Relaxed structures from a DFT study of W on Al's site in AlN (P63mc)

They can include metastable forms and reference structures, such as a clean host or a free molecule. Learned potentials proposed many of the starting structures, and made any amorphous part.

A periodic cell (Al149N150W, charge +3), relaxed in r2SCAN:
300
Lattice="15.5355 0 0 -7.7677 13.4541 0 0 0 14.9367" pbc="T T T"
Al 0.024 1.809 0
Al 6.187 1.809 0
Al 9.236 1.862 0.023
Al 12.511 1.862 0.023
Al -1.545 4.5 -0.001
Al 7.756 4.5 -0.001
Al 10.873 4.503 0.004
Al 3.106 7.146 0
Al -3.112 7.178 -0.001
Al -0.01 7.159 -0.001
Al 6.221 7.159 -0.001
Al 9.323 7.178 -0.001
Al 1.535 9.76 0.023
Al 4.676 9.76 0.023
Al -4.662 9.863 -0.001
Al -1.571 9.857 0.004
Al 7.782 9.858 0.004
Al -6.197 12.558 -0.001
Al -3.127 12.558 -0.001
Al -0.102 12.596 0.023
Al 6.313 12.596 0.023
N 3.106 12.557 1.816
N -0.005 1.792 1.897
N 3.106 1.794 1.896
N 6.216 1.792 1.897
N 9.32 1.792 1.895
N 12.427 1.792 1.895
N -1.555 4.484 1.896
N 1.552 4.485 1.896
N 4.659 4.485 1.896
N 7.766 4.484 1.896
N 10.873 4.482 1.9
N -3.108 7.175 1.897
N 0 7.176 1.896
N 3.106 7.18 1.897
N 6.211 7.176 1.896
N 9.319 7.175 1.898
N -4.662 9.867 1.898
N -1.552 9.868 1.9
N 1.554 9.868 1.895
N 4.657 9.868 1.895
N 7.764 9.868 1.9
N -6.216 12.558 1.896
N -3.108 12.558 1.896
N 0.001 12.558 1.895
N 6.211 12.558 1.895
Al 1.558 0.899 2.493
Al 4.654 0.899 2.493
Al 7.751 0.906 2.514
Al 13.996 0.906 2.513
Al 10.873 0.994 2.537
Al 0.003 3.592 2.493
Al 3.106 3.588 2.491
Al 6.208 3.592 2.493
Al 9.314 3.613 2.503
Al 12.432 3.613 2.503
Al -1.557 6.28 2.493
Al 1.551 6.273 2.493
Al 4.66 6.273 2.493
Al 7.768 6.28 2.493
Al 10.873 6.285 2.493
Al -3.114 8.966 2.493
Al -0.02 8.952 2.503
Al 3.106 8.952 2.513
Al 6.232 8.952 2.503
Al 9.325 8.966 2.493
Al 1.469 11.612 2.537
Al 4.743 11.612 2.537
Al -4.662 11.658 2.493
Al -1.579 11.653 2.503
Al 7.791 11.653 2.503
N 1.551 0.897 4.388
N 4.661 0.897 4.388
N 7.77 0.895 4.398
N 10.873 0.887 4.392
N 13.977 0.895 4.398
N -0.003 3.587 4.388
N 3.106 3.588 4.387
N 6.214 3.587 4.388
N 9.321 3.582 4.393
N 12.426 3.582 4.393
N -1.554 6.278 4.388
N 1.552 6.28 4.388
N 4.659 6.28 4.388
N 7.766 6.278 4.388
N 10.873 6.277 4.389
N -3.107 8.97 4.388
N 0.003 8.974 4.393
N 3.106 8.974 4.398
N 6.208 8.974 4.393
N 9.318 8.97 4.389
N -4.662 11.661 4.388
N -1.549 11.662 4.393
N 1.561 11.666 4.392
N 4.65 11.666 4.392
N 7.76 11.662 4.393
Al 0.006 1.798 4.987
Al 3.106 1.796 4.981
Al 6.205 1.798 4.987
Al 9.311 1.8 5.002
Al 12.436 1.8 5.002
Al -1.551 4.487 4.985
Al 1.554 4.484 4.981
Al 4.658 4.484 4.981
Al 7.762 4.487 4.985
Al 10.873 4.49 4.987
Al -3.109 7.176 4.982
Al -0.001 7.171 4.985
Al 3.106 7.167 4.987
Al 6.213 7.171 4.985
Al 9.32 7.176 4.982
Al -4.662 9.866 4.981
Al -1.559 9.864 4.987
Al 1.551 9.856 5.002
Al 4.66 9.856 5.002
Al 7.77 9.864 4.987
Al -6.211 12.56 4.985
Al -3.112 12.56 4.984
Al -0.011 12.562 5.002
Al 3.106 12.557 5.017
Al 6.223 12.562 5.002
N -0.002 1.794 6.882
N 3.106 1.794 6.878
N 6.214 1.793 6.882
N 9.323 1.792 6.894
N 12.424 1.792 6.894
N -1.555 4.484 6.881
N 1.552 4.485 6.878
N 4.659 4.485 6.878
N 7.766 4.484 6.881
N 10.873 4.484 6.883
N -3.108 7.176 6.879
N -0.001 7.176 6.88
N 3.106 7.177 6.882
N 6.212 7.176 6.88
N 9.32 7.176 6.879
N -4.662 9.867 6.878
N -1.554 9.867 6.882
N 1.553 9.871 6.894
N 4.659 9.871 6.894
N 7.766 9.867 6.882
N -6.216 12.558 6.88
N -3.108 12.558 6.88
N 0.002 12.556 6.894
N 3.106 12.557 6.908
N 6.209 12.556 6.894
Al 1.555 0.898 7.469
Al 4.656 0.898 7.469
Al 7.76 0.901 7.475
Al 10.873 0.904 7.489
Al 13.987 0.901 7.475
Al 0.001 3.59 7.469
Al 3.106 3.588 7.467
Al 6.21 3.59 7.469
Al 9.319 3.597 7.472
Al 12.428 3.596 7.472
Al -1.556 6.28 7.468
Al 1.551 6.276 7.469
Al 4.66 6.276 7.469
Al 7.768 6.28 7.468
Al 10.873 6.282 7.468
Al -3.111 8.968 7.468
Al -0.008 8.964 7.472
Al 3.106 8.962 7.475
Al 6.22 8.964 7.472
Al 9.323 8.968 7.468
Al -4.662 11.659 7.468
Al -1.563 11.657 7.472
Al 1.546 11.657 7.489
Al 4.665 11.657 7.489
Al 7.774 11.657 7.472
N 1.553 0.897 9.369
N 4.658 0.897 9.37
N 7.763 0.899 9.377
N 10.873 0.899 9.404
N 13.984 0.899 9.377
N -0.001 3.589 9.369
N 3.106 3.588 9.368
N 6.212 3.589 9.37
N 9.319 3.592 9.373
N 12.428 3.592 9.373
N -1.556 6.279 9.368
N 1.552 6.278 9.369
N 4.66 6.278 9.37
N 7.767 6.279 9.368
N 10.874 6.28 9.368
N -3.109 8.969 9.368
N -0.004 8.967 9.373
N 3.106 8.966 9.377
N 6.216 8.967 9.373
N 9.321 8.969 9.368
N -4.662 11.659 9.368
N -1.558 11.659 9.373
N 1.55 11.659 9.404
N 4.661 11.659 9.403
N 7.77 11.659 9.373
Al 9.304 1.809 9.945
Al 12.443 1.809 9.945
Al 1.547 9.845 9.945
Al 4.664 9.845 9.945
Al -0.022 12.564 9.945
Al 3.106 12.557 9.936
Al 6.234 12.564 9.945
Al 0.01 1.8 9.954
Al 3.106 1.796 9.954
Al 6.202 1.8 9.954
Al -1.55 4.49 9.953
Al 1.554 4.484 9.954
Al 4.657 4.484 9.954
Al 7.761 4.49 9.953
Al 10.873 4.493 9.953
Al -3.109 7.176 9.953
Al -0.003 7.169 9.953
Al 3.106 7.163 9.954
Al 6.215 7.169 9.953
Al 9.321 7.176 9.953
Al -4.662 9.865 9.953
Al -1.562 9.863 9.953
Al 7.774 9.862 9.953
Al -6.208 12.559 9.953
Al -3.115 12.559 9.953
N 0.002 1.796 11.859
N 3.106 1.795 11.856
N 6.209 1.796 11.859
N 9.311 1.8 11.864
N 12.436 1.8 11.864
N -1.552 4.486 11.857
N 1.553 4.484 11.856
N 4.658 4.484 11.856
N 7.764 4.486 11.857
N 10.873 4.486 11.858
N -3.108 7.176 11.855
N -0.001 7.173 11.857
N 3.106 7.172 11.859
N 6.212 7.173 11.857
N 9.32 7.176 11.856
N -4.662 9.867 11.855
N -1.555 9.866 11.858
N 1.551 9.856 11.864
N 4.66 9.856 11.864
N 7.767 9.866 11.858
N -6.214 12.559 11.856
N -3.11 12.559 11.857
N -0.011 12.562 11.864
N 3.106 12.557 11.903
N 6.222 12.562 11.864
Al 10.874 0.933 12.319
Al 1.521 11.643 12.319
Al 4.69 11.643 12.319
Al 1.559 0.898 12.441
Al 4.652 0.898 12.441
Al 7.749 0.907 12.433
Al 13.998 0.907 12.433
Al 0.003 3.593 12.441
Al 3.106 3.588 12.442
Al 6.208 3.593 12.441
Al 9.316 3.61 12.435
Al 12.431 3.61 12.435
Al -1.558 6.28 12.439
Al 1.55 6.272 12.441
Al 4.662 6.272 12.441
Al 7.769 6.281 12.439
Al 10.873 6.285 12.441
Al 3.106 8.949 12.433
Al -3.114 8.966 12.441
Al -0.018 8.955 12.435
Al 6.23 8.955 12.435
Al 9.326 8.966 12.441
Al -4.662 11.657 12.439
Al -1.576 11.653 12.435
Al 7.787 11.653 12.435
N 1.552 0.894 14.344
N 4.659 0.894 14.344
N 7.767 0.897 14.345
N 10.873 0.896 14.344
N 13.98 0.897 14.345
N -0.004 3.59 14.344
N 3.106 3.588 14.344
N 6.216 3.59 14.345
N 9.323 3.596 14.341
N 12.424 3.596 14.341
N -1.559 6.281 14.341
N 1.549 6.28 14.344
N 4.662 6.28 14.345
N 7.771 6.281 14.342
N 10.873 6.28 14.344
N -3.11 8.969 14.344
N -0.01 8.968 14.341
N 3.106 8.97 14.345
N 6.221 8.968 14.342
N 9.321 8.969 14.344
N -4.662 11.655 14.341
N -1.561 11.654 14.341
N 1.554 11.661 14.344
N 4.658 11.661 14.344
N 7.772 11.654 14.341
Al 3.106 1.797 14.935
Al 1.555 4.483 14.935
Al 4.656 4.483 14.935
W 3.106 12.557 14.88

A periodic cell (Al149N150W, charge +2, net moment 1 μB), relaxed in r2SCAN:
300
Lattice="15.5355 0 0 -7.7677 13.4541 0 0 0 14.9367" pbc="T T T"
Al 0.013 1.802 0.001
Al 3.103 1.795 -0.001
Al 6.192 1.802 0.002
Al 9.24 1.862 0.03
Al 12.485 1.858 0.017
Al -1.547 4.5 0.001
Al 1.552 4.482 -0.001
Al 4.655 4.482 0
Al 7.755 4.5 0.003
Al 10.871 4.502 0.004
Al -3.109 7.178 0
Al -0.006 7.165 0
Al 3.102 7.153 0.002
Al 6.22 7.157 0.003
Al 9.323 7.177 0
Al 1.534 9.8 0.015
Al 4.678 9.763 0.03
Al -4.66 9.864 0
Al -1.564 9.861 0.001
Al 7.78 9.855 0.004
Al -6.198 12.556 0.001
Al -3.119 12.558 0
Al -0.067 12.574 0.015
Al 6.298 12.574 0.017
N 3.123 12.567 1.844
N -0.004 1.792 1.897
N 3.105 1.793 1.898
N 6.215 1.793 1.899
N 9.319 1.796 1.907
N 12.43 1.799 1.895
N -1.554 4.487 1.899
N 1.552 4.484 1.898
N 4.659 4.484 1.899
N 7.766 4.485 1.901
N 10.873 4.485 1.902
N -3.107 7.176 1.899
N 0.001 7.178 1.898
N 3.106 7.178 1.899
N 6.213 7.175 1.901
N 9.32 7.175 1.9
N -4.66 9.867 1.899
N -1.551 9.869 1.899
N 1.558 9.871 1.896
N 4.661 9.864 1.907
N 7.766 9.866 1.902
N -6.213 12.557 1.899
N -3.105 12.558 1.898
N 0.006 12.559 1.896
N 6.219 12.557 1.895
Al 1.556 0.897 2.493
Al 4.656 0.898 2.493
Al 7.757 0.902 2.508
Al 13.991 0.903 2.505
Al 10.881 0.952 2.518
Al 0.001 3.59 2.493
Al 3.105 3.587 2.491
Al 6.21 3.59 2.494
Al 9.317 3.606 2.505
Al 12.431 3.607 2.501
Al -1.554 6.282 2.493
Al 1.552 6.275 2.493
Al 4.66 6.274 2.494
Al 7.769 6.28 2.495
Al 10.875 6.284 2.493
Al -3.109 8.969 2.492
Al -0.009 8.963 2.499
Al 3.106 8.958 2.508
Al 6.227 8.958 2.505
Al 9.326 8.967 2.493
Al 1.521 11.642 2.507
Al 4.711 11.639 2.518
Al -4.658 11.658 2.493
Al -1.564 11.656 2.499
Al 7.786 11.653 2.501
N 1.551 0.897 4.389
N 4.661 0.897 4.389
N 7.769 0.896 4.398
N 10.875 0.89 4.391
N 13.978 0.895 4.395
N -0.002 3.587 4.389
N 3.106 3.588 4.389
N 6.214 3.587 4.39
N 9.322 3.586 4.397
N 12.427 3.585 4.394
N -1.553 6.279 4.39
N 1.553 6.279 4.389
N 4.66 6.279 4.39
N 7.767 6.279 4.391
N 10.875 6.278 4.39
N -3.106 8.971 4.389
N 0.004 8.974 4.392
N 3.106 8.972 4.398
N 6.212 8.972 4.397
N 9.321 8.97 4.39
N -4.66 11.661 4.39
N -1.548 11.662 4.392
N 1.563 11.666 4.386
N 4.655 11.665 4.391
N 7.764 11.661 4.394
Al 0.004 1.797 4.984
Al 3.106 1.795 4.981
Al 6.208 1.797 4.985
Al 9.316 1.798 4.994
Al 12.433 1.798 4.996
Al -1.551 4.487 4.983
Al 1.554 4.484 4.981
Al 4.658 4.484 4.981
Al 7.764 4.487 4.985
Al 10.875 4.489 4.986
Al -3.107 7.177 4.981
Al 0 7.174 4.982
Al 3.106 7.17 4.985
Al 6.213 7.172 4.985
Al 9.321 7.176 4.982
Al -4.66 9.866 4.981
Al -1.555 9.866 4.983
Al 1.553 9.864 4.993
Al 4.661 9.861 4.994
Al 7.771 9.865 4.986
Al -6.211 12.559 4.983
Al -3.109 12.559 4.982
Al -0.002 12.559 4.993
Al 3.108 12.558 5.006
Al 6.219 12.56 4.996
N -0.002 1.793 6.881
N 3.106 1.794 6.879
N 6.214 1.794 6.881
N 9.325 1.792 6.891
N 12.425 1.792 6.892
N -1.554 4.485 6.881
N 1.552 4.485 6.879
N 4.659 4.484 6.879
N 7.767 4.484 6.882
N 10.875 4.485 6.883
N -3.107 7.176 6.879
N 0 7.176 6.879
N 3.106 7.176 6.881
N 6.213 7.176 6.882
N 9.321 7.176 6.88
N -4.661 9.867 6.879
N -1.554 9.867 6.88
N 1.554 9.872 6.89
N 4.66 9.871 6.891
N 7.768 9.867 6.883
N -6.215 12.558 6.881
N -3.107 12.558 6.879
N 0.004 12.556 6.89
N 3.108 12.558 6.901
N 6.21 12.556 6.892
Al 1.555 0.898 7.469
Al 4.658 0.898 7.468
Al 7.763 0.9 7.471
Al 10.874 0.9 7.486
Al 13.986 0.9 7.473
Al 0.001 3.589 7.469
Al 3.106 3.588 7.468
Al 6.211 3.589 7.469
Al 9.32 3.594 7.47
Al 12.428 3.594 7.471
Al -1.555 6.28 7.467
Al 1.552 6.277 7.469
Al 4.66 6.276 7.469
Al 7.768 6.279 7.469
Al 10.875 6.282 7.469
Al -3.109 8.969 7.468
Al -0.005 8.967 7.468
Al 3.107 8.964 7.471
Al 6.218 8.966 7.47
Al 9.324 8.968 7.469
Al -4.66 11.659 7.467
Al -1.559 11.658 7.468
Al 1.552 11.66 7.486
Al 4.663 11.659 7.486
Al 7.773 11.658 7.471
N 1.553 0.897 9.369
N 4.659 0.897 9.369
N 7.764 0.9 9.372
N 10.874 0.896 9.402
N 13.983 0.898 9.375
N -0.001 3.588 9.369
N 3.106 3.587 9.368
N 6.212 3.589 9.369
N 9.32 3.591 9.371
N 12.428 3.591 9.372
N -1.555 6.28 9.367
N 1.552 6.278 9.369
N 4.66 6.277 9.369
N 7.768 6.279 9.368
N 10.874 6.28 9.369
N -3.108 8.969 9.367
N -0.003 8.968 9.368
N 3.107 8.965 9.372
N 6.216 8.967 9.371
N 9.322 8.969 9.369
N -4.661 11.659 9.367
N -1.557 11.659 9.368
N 1.556 11.662 9.4
N 4.659 11.661 9.402
N 7.77 11.659 9.372
Al 9.306 1.806 9.948
Al 12.44 1.806 9.949
Al 1.55 9.849 9.947
Al 4.664 9.848 9.948
Al -0.017 12.563 9.947
Al 6.23 12.562 9.949
Al 0.007 1.798 9.956
Al 3.106 1.795 9.955
Al 6.205 1.798 9.955
Al -1.551 4.49 9.954
Al 1.554 4.484 9.955
Al 4.658 4.483 9.956
Al 7.762 4.489 9.954
Al 10.873 4.491 9.954
Al -3.108 7.177 9.954
Al -0.002 7.171 9.953
Al 3.106 7.166 9.955
Al 6.215 7.17 9.954
Al 9.321 7.176 9.955
Al -4.661 9.866 9.954
Al -1.558 9.864 9.953
Al 7.772 9.862 9.954
Al -6.209 12.558 9.954
Al -3.112 12.558 9.953
Al 3.108 12.558 9.959
N 0 1.794 11.86
N 3.105 1.794 11.857
N 6.209 1.796 11.859
N 9.309 1.804 11.86
N 12.436 1.803 11.861
N -1.552 4.487 11.856
N 1.552 4.483 11.857
N 4.657 4.483 11.857
N 7.762 4.486 11.856
N 10.872 4.486 11.858
N -3.108 7.176 11.856
N -0.001 7.172 11.855
N 3.106 7.171 11.859
N 6.212 7.171 11.856
N 9.32 7.175 11.856
N -4.661 9.866 11.856
N -1.554 9.867 11.856
N 1.553 9.852 11.853
N 4.662 9.852 11.86
N 7.767 9.864 11.858
N -6.212 12.558 11.856
N -3.111 12.559 11.855
N -0.013 12.564 11.853
N 3.111 12.56 11.937
N 6.225 12.56 11.861
Al 1.557 0.897 12.443
Al 4.654 0.898 12.443
Al 7.752 0.904 12.439
Al 10.872 0.946 12.36
Al 13.992 0.903 12.437
Al 0.001 3.591 12.443
Al 3.105 3.587 12.444
Al 6.209 3.591 12.444
Al 9.313 3.608 12.441
Al 12.431 3.609 12.438
Al -1.556 6.281 12.442
Al 1.55 6.273 12.443
Al 4.66 6.273 12.444
Al 7.768 6.279 12.442
Al 10.874 6.285 12.444
Al -3.111 8.968 12.443
Al -0.012 8.957 12.437
Al 3.105 8.953 12.439
Al 6.227 8.953 12.441
Al 9.326 8.966 12.444
Al 1.512 11.637 12.363
Al 4.701 11.634 12.36
Al -4.66 11.658 12.442
Al -1.57 11.656 12.437
Al 7.787 11.653 12.438
N 1.549 0.893 14.346
N 4.656 0.894 14.345
N 7.762 0.896 14.348
N 13.969 0.89 14.346
N 10.84 0.97 14.345
N -0.006 3.586 14.346
N 3.104 3.586 14.346
N 6.213 3.589 14.347
N 9.314 3.607 14.345
N 12.426 3.604 14.342
N -1.557 6.282 14.343
N 1.548 6.276 14.345
N 4.66 6.278 14.347
N 7.77 6.281 14.344
N 10.874 6.283 14.345
N -3.108 8.969 14.344
N -0.008 8.965 14.341
N 3.103 8.966 14.348
N 6.227 8.954 14.345
N 9.324 8.968 14.345
N 1.514 11.638 14.306
N 4.706 11.594 14.345
N -4.66 11.656 14.343
N -1.562 11.656 14.341
N 7.781 11.651 14.342
W 3.143 12.578 14.812

A periodic cell (Al149N150W, charge +1, net moment 2 μB), relaxed in r2SCAN:
300
Lattice="15.5355 0 0 -7.7677 13.4541 0 0 0 14.9367" pbc="T T T"
Al 0.008 1.8 0.002
Al 3.106 1.796 0.001
Al 6.203 1.8 0.002
Al 9.278 1.851 0.02
Al 12.469 1.851 0.02
Al -1.547 4.497 0.003
Al 1.554 4.484 0.001
Al 4.657 4.484 0.001
Al 7.758 4.497 0.003
Al 10.873 4.497 0.002
Al -3.11 7.177 0
Al -0.008 7.162 0.003
Al 3.106 7.164 0.002
Al 6.22 7.162 0.003
Al 9.321 7.177 0
Al 1.524 9.802 0.02
Al 4.688 9.802 0.02
Al -4.662 9.865 0
Al -1.566 9.86 0.002
Al 7.777 9.86 0.002
Al -6.201 12.558 0.003
Al -3.123 12.558 0.003
Al -0.072 12.565 0.02
Al 6.283 12.565 0.02
N -0.002 1.794 1.901
N 3.106 1.794 1.9
N 6.214 1.793 1.901
N 9.317 1.798 1.904
N 12.43 1.798 1.904
N -1.554 4.486 1.902
N 1.552 4.485 1.9
N 4.659 4.485 1.9
N 7.766 4.486 1.902
N 10.873 4.485 1.901
N -3.108 7.175 1.9
N -0.002 7.175 1.902
N 3.106 7.177 1.901
N 6.213 7.175 1.902
N 9.32 7.175 1.9
N -4.662 9.867 1.9
N -1.555 9.867 1.901
N 1.55 9.862 1.904
N 4.661 9.862 1.904
N 7.766 9.867 1.901
N -6.214 12.558 1.902
N -3.109 12.558 1.902
N -0.007 12.558 1.904
N 3.106 12.557 1.878
N 6.218 12.558 1.904
Al 1.554 0.898 2.493
Al 4.657 0.898 2.493
Al 7.762 0.9 2.502
Al 10.873 0.913 2.494
Al 13.985 0.9 2.502
Al 0 3.589 2.493
Al 3.106 3.588 2.491
Al 6.211 3.589 2.493
Al 9.319 3.597 2.5
Al 12.428 3.597 2.5
Al -1.556 6.279 2.494
Al 1.552 6.277 2.493
Al 4.66 6.277 2.493
Al 7.768 6.279 2.494
Al 10.873 6.281 2.492
Al -3.111 8.968 2.492
Al -0.009 8.964 2.5
Al 3.106 8.964 2.502
Al 6.22 8.964 2.5
Al 9.322 8.968 2.492
Al -4.662 11.659 2.494
Al -1.564 11.657 2.5
Al 1.539 11.653 2.494
Al 4.673 11.653 2.494
Al 7.775 11.657 2.5
N 1.552 0.897 4.391
N 4.66 0.897 4.391
N 7.768 0.896 4.397
N 10.873 0.893 4.388
N 13.979 0.896 4.397
N -0.001 3.588 4.391
N 3.106 3.588 4.39
N 6.213 3.588 4.391
N 9.321 3.587 4.395
N 12.426 3.587 4.395
N -1.555 6.279 4.392
N 1.552 6.279 4.391
N 4.659 6.279 4.391
N 7.766 6.279 4.392
N 10.874 6.279 4.39
N -3.108 8.97 4.39
N -0.001 8.971 4.395
N 3.106 8.971 4.397
N 6.212 8.971 4.395
N 9.32 8.97 4.39
N -4.662 11.66 4.392
N -1.554 11.661 4.395
N 1.556 11.662 4.388
N 4.656 11.662 4.388
N 7.765 11.661 4.395
Al 0.001 1.795 4.982
Al 3.106 1.795 4.98
Al 6.21 1.795 4.982
Al 9.32 1.794 4.987
Al 12.427 1.794 4.987
Al -1.553 4.486 4.982
Al 1.553 4.484 4.98
Al 4.659 4.484 4.98
Al 7.765 4.486 4.982
Al 10.873 4.488 4.984
Al -3.109 7.176 4.981
Al -0.001 7.174 4.982
Al 3.106 7.173 4.982
Al 6.212 7.174 4.982
Al 9.32 7.176 4.981
Al -4.662 9.866 4.981
Al -1.557 9.865 4.983
Al 1.552 9.867 4.987
Al 4.66 9.867 4.987
Al 7.769 9.865 4.984
Al -6.214 12.559 4.982
Al -3.11 12.559 4.982
Al -0.001 12.557 4.987
Al 3.106 12.557 4.991
Al 6.213 12.557 4.987
N -0.001 1.794 6.88
N 3.106 1.794 6.879
N 6.213 1.794 6.88
N 9.323 1.792 6.888
N 12.423 1.792 6.888
N -1.554 4.484 6.88
N 1.552 4.485 6.879
N 4.659 4.485 6.879
N 7.766 4.484 6.88
N 10.873 4.486 6.881
N -3.109 7.176 6.879
N -0.001 7.175 6.88
N 3.106 7.175 6.88
N 6.212 7.175 6.88
N 9.32 7.176 6.879
N -4.662 9.866 6.879
N -1.556 9.866 6.881
N 1.552 9.871 6.888
N 4.659 9.871 6.888
N 7.767 9.866 6.881
N -6.216 12.558 6.88
N -3.108 12.558 6.88
N 0.002 12.555 6.888
N 3.106 12.557 6.892
N 6.209 12.555 6.888
Al 1.553 0.898 7.469
Al 4.658 0.898 7.469
Al 7.763 0.899 7.468
Al 10.873 0.896 7.483
Al 13.983 0.899 7.468
Al 0 3.589 7.469
Al 3.106 3.588 7.469
Al 6.212 3.589 7.469
Al 9.32 3.592 7.468
Al 12.427 3.592 7.468
Al -1.555 6.279 7.468
Al 1.552 6.277 7.469
Al 4.659 6.277 7.469
Al 7.767 6.279 7.468
Al 10.873 6.281 7.469
Al -3.11 8.969 7.469
Al -0.004 8.968 7.468
Al 3.106 8.966 7.468
Al 6.216 8.968 7.468
Al 9.321 8.969 7.469
Al -4.662 11.66 7.467
Al -1.558 11.659 7.468
Al 1.553 11.661 7.483
Al 4.658 11.661 7.483
Al 7.77 11.659 7.468
N 1.553 0.898 9.369
N 4.659 0.898 9.369
N 7.763 0.899 9.367
N 10.873 0.892 9.398
N 13.984 0.899 9.367
N -0.001 3.588 9.369
N 3.106 3.588 9.369
N 6.212 3.588 9.369
N 9.32 3.591 9.367
N 12.427 3.591 9.367
N -1.556 6.279 9.367
N 1.552 6.278 9.369
N 4.659 6.278 9.369
N 7.767 6.279 9.367
N 10.874 6.28 9.369
N -3.109 8.969 9.369
N -0.004 8.968 9.367
N 3.106 8.965 9.367
N 6.216 8.968 9.367
N 9.321 8.969 9.369
N -4.662 11.659 9.367
N -1.558 11.659 9.367
N 1.557 11.663 9.398
N 4.655 11.663 9.398
N 7.769 11.659 9.367
Al 9.309 1.803 9.949
Al 12.438 1.803 9.949
Al 1.55 9.852 9.949
Al 4.661 9.852 9.949
Al -0.015 12.563 9.949
Al 6.226 12.563 9.949
Al 0.004 1.797 9.957
Al 3.106 1.795 9.957
Al 6.208 1.797 9.957
Al -1.552 4.488 9.954
Al 1.553 4.484 9.957
Al 4.658 4.484 9.957
Al 7.764 4.488 9.954
Al 10.873 4.488 9.955
Al -3.109 7.176 9.956
Al -0.002 7.172 9.954
Al 3.106 7.17 9.957
Al 6.214 7.172 9.954
Al 9.32 7.176 9.956
Al -4.662 9.866 9.956
Al -1.558 9.865 9.955
Al 7.77 9.865 9.955
Al -6.212 12.558 9.954
Al -3.112 12.558 9.954
Al 3.106 12.557 9.982
N 9.306 1.806 11.85
N 12.441 1.806 11.85
N 1.549 9.849 11.85
N 4.662 9.849 11.85
N -0.018 12.564 11.85
N 6.23 12.564 11.85
N 0.001 1.796 11.859
N 3.106 1.795 11.858
N 6.21 1.796 11.859
N -1.551 4.488 11.854
N 1.553 4.484 11.858
N 4.658 4.484 11.858
N 7.762 4.488 11.854
N 10.873 4.486 11.857
N -3.108 7.176 11.857
N -0.002 7.171 11.854
N 3.106 7.173 11.859
N 6.213 7.171 11.854
N 9.32 7.176 11.857
N -4.662 9.867 11.857
N -1.556 9.866 11.857
N 7.767 9.866 11.857
N -6.211 12.56 11.854
N -3.113 12.56 11.854
N 3.106 12.557 11.964
Al 1.556 0.898 12.445
Al 4.656 0.898 12.445
Al 7.758 0.902 12.443
Al 13.988 0.902 12.443
Al 10.873 0.958 12.397
Al 0.001 3.591 12.445
Al 3.106 3.588 12.446
Al 6.211 3.591 12.445
Al 9.314 3.603 12.442
Al 12.433 3.603 12.442
Al -1.556 6.279 12.444
Al 1.551 6.275 12.445
Al 4.66 6.275 12.445
Al 7.767 6.279 12.444
Al 10.873 6.282 12.446
Al -3.111 8.968 12.446
Al -0.012 8.956 12.442
Al 3.106 8.96 12.443
Al 6.223 8.956 12.442
Al 9.323 8.968 12.446
Al 1.499 11.63 12.397
Al 4.712 11.63 12.397
Al -4.662 11.659 12.444
Al -1.571 11.658 12.442
Al 7.783 11.658 12.442
N 1.553 0.896 14.347
N 4.658 0.896 14.347
N 7.77 0.895 14.35
N 13.977 0.895 14.35
N 10.873 1.034 14.316
N -0.002 3.589 14.347
N 3.106 3.588 14.347
N 6.213 3.589 14.347
N 9.312 3.612 14.344
N 12.435 3.612 14.343
N -1.557 6.28 14.345
N 1.551 6.278 14.347
N 4.66 6.278 14.347
N 7.769 6.28 14.345
N 10.874 6.283 14.346
N -3.112 8.968 14.346
N -0.018 8.951 14.344
N 3.106 8.974 14.35
N 6.23 8.951 14.344
N 9.323 8.968 14.346
N 1.434 11.592 14.316
N 4.778 11.592 14.316
N -4.662 11.658 14.345
N -1.58 11.655 14.343
N 7.791 11.655 14.343
W 3.106 12.557 14.739
